Relaxed crystal structures

InGa2N3 (P63mc), relaxed in r2SCAN:
{"group": "P6_3mc", "cell": {"a": 3.297, "c": 16.233}, "sites": [["In", "2b", "1/3", "2/3", 0], ["Ga", "2b", "1/3", "2/3", 0.6715], ["Ga", "2b", "1/3", "2/3", 0.3287], ["N", "2b", "1/3", "2/3", 0.1341], ["N", "2b", "1/3", "2/3", 0.7914], ["N", "2b", "1/3", "2/3", 0.4471]]}

InGa5N6 (P3m1), relaxed in r2SCAN:
{"group": "P3m1", "cell": {"a": 9.735, "c": 5.273}, "sites": [["In", "3d", 0.1155, 0.8845, 0.5], ["Ga", "1a", 0, 0, 1.0043], ["Ga", "1b", "1/3", "2/3", -0.006], ["Ga", "1c", "2/3", "1/3", -0.0045], ["Ga", "6e", 0.3387, 0.0029, -0.0018], ["Ga", "3d", 0.445, 0.555, 0.4951], ["Ga", "3d", 0.7741, 0.2259, 0.4949], ["N", "1a", 0, 0, 0.364], ["N", "1b", "1/3", "2/3", 0.3713], ["N", "1c", "2/3", "1/3", 0.368], ["N", "6e", 0.3515, 0.0103, 0.3664], ["N", "3d", 0.1125, 0.8875, 0.9062], ["N", "3d", 0.444, 0.556, 0.8695], ["N", "3d", 0.7771, 0.2229, 0.8692]]}
